Relaxed crystal structures

Cd2TeS (P-4m2), relaxed in r2SCAN:
{"group": "P-4m2", "cell": {"a": 4.405, "c": 6.178}, "sites": [["Cd", "2g", 0, 0.5, 0.2201], ["S", "1a", 0, 0, 0], ["Te", "1c", 0.5, 0.5, 0.5]]}

Cd4Te3S (R3m), relaxed in r2SCAN:
{"group": "R3m", "cell": {"a": 4.514, "c": 44.295}, "sites": [["Cd", "3a", 0, 0, 0], ["S", "3a", 0, 0, 0.0574], ["Cd", "3a", 0, 0, 0.7382], ["Te", "3a", 0, 0, 0.8023], ["Cd", "3a", 0, 0, 0.4923], ["Te", "3a", 0, 0, 0.556], ["Cd", "3a", 0, 0, 0.2461], ["Te", "3a", 0, 0, 0.3099]]}

Cd4Te3S (P3m1), relaxed in r2SCAN:
{"group": "P3m1", "cell": {"a": 4.518, "c": 14.758}, "sites": [["Cd", "1b", "1/3", "2/3", 0], ["S", "1b", "1/3", "2/3", 0.1722], ["Cd", "1c", "2/3", "1/3", 0.2138], ["Te", "1c", "2/3", "1/3", 0.4063], ["Cd", "1b", "1/3", "2/3", 0.4761], ["Te", "1b", "1/3", "2/3", 0.6679], ["Cd", "1c", "2/3", "1/3", 0.7379], ["Te", "1c", "2/3", "1/3", 0.9296]]}

Cd4TeS3 (P3m1), relaxed in r2SCAN:
{"group": "P3m1", "cell": {"a": 4.278, "c": 13.93}, "sites": [["Cd", "1b", "1/3", "2/3", 0], ["Te", "1b", "1/3", "2/3", 0.2035], ["Cd", "1c", "2/3", "1/3", 0.291], ["S", "1c", "2/3", "1/3", 0.473], ["Cd", "1b", "1/3", "2/3", 0.5261], ["S", "1b", "1/3", "2/3", 0.7094], ["Cd", "1c", "2/3", "1/3", 0.7626], ["S", "1c", "2/3", "1/3", 0.9459]]}

Cd4TeS3 (P-4m2), relaxed in r2SCAN:
{"group": "P-4m2", "cell": {"a": 4.292, "c": 11.967}, "sites": [["Te", "1a", 0, 0, 0], ["Cd", "2g", 0, 0.5, 0.149], ["S", "2f", 0.5, 0.5, 0.2669], ["Cd", "2g", 0, 0.5, 0.6163], ["S", "1d", 0, 0, 0.5]]}

Cd2TeS (P-4m2), relaxed in r2SCAN:
{"group": "P-4m2", "cell": {"a": 4.429, "c": 18.284}, "sites": [["S", "1a", 0, 0, 0], ["Cd", "2g", 0, 0.5, 0.0715], ["S", "2f", 0.5, 0.5, 0.1434], ["Cd", "2g", 0, 0.5, 0.7834], ["Te", "2e", 0, 0, 0.3109], ["Cd", "2g", 0, 0.5, 0.4053], ["Te", "1c", 0.5, 0.5, 0.5]]}

Cd3Te2S (P31m), relaxed in r2SCAN:
{"group": "P31m", "cell": {"a": 7.736, "c": 7.321}, "sites": [["Cd", "1a", 0, 0, 0], ["Cd", "2b", "1/3", "2/3", 0.0411], ["Te", "1a", 0, 0, 0.386], ["S", "2b", "1/3", "2/3", 0.3891], ["Cd", "3c", 0.3584, 0, 0.4932], ["Te", "3c", 0.3426, 0, 0.8812]]}

Cd3Te2S (Cmc21), relaxed in r2SCAN:
{"group": "Cmc2_1", "cell": {"a": 13.414, "b": 7.723, "c": 7.307}, "sites": [["Cd", "4a", 0, 0.3563, 0.02], ["Cd", "8b", 0.3457, 0.3199, 0.9812], ["S", "4a", 0, 0.3432, 0.3705], ["Te", "8b", 0.3372, 0.3293, 0.3688]]}
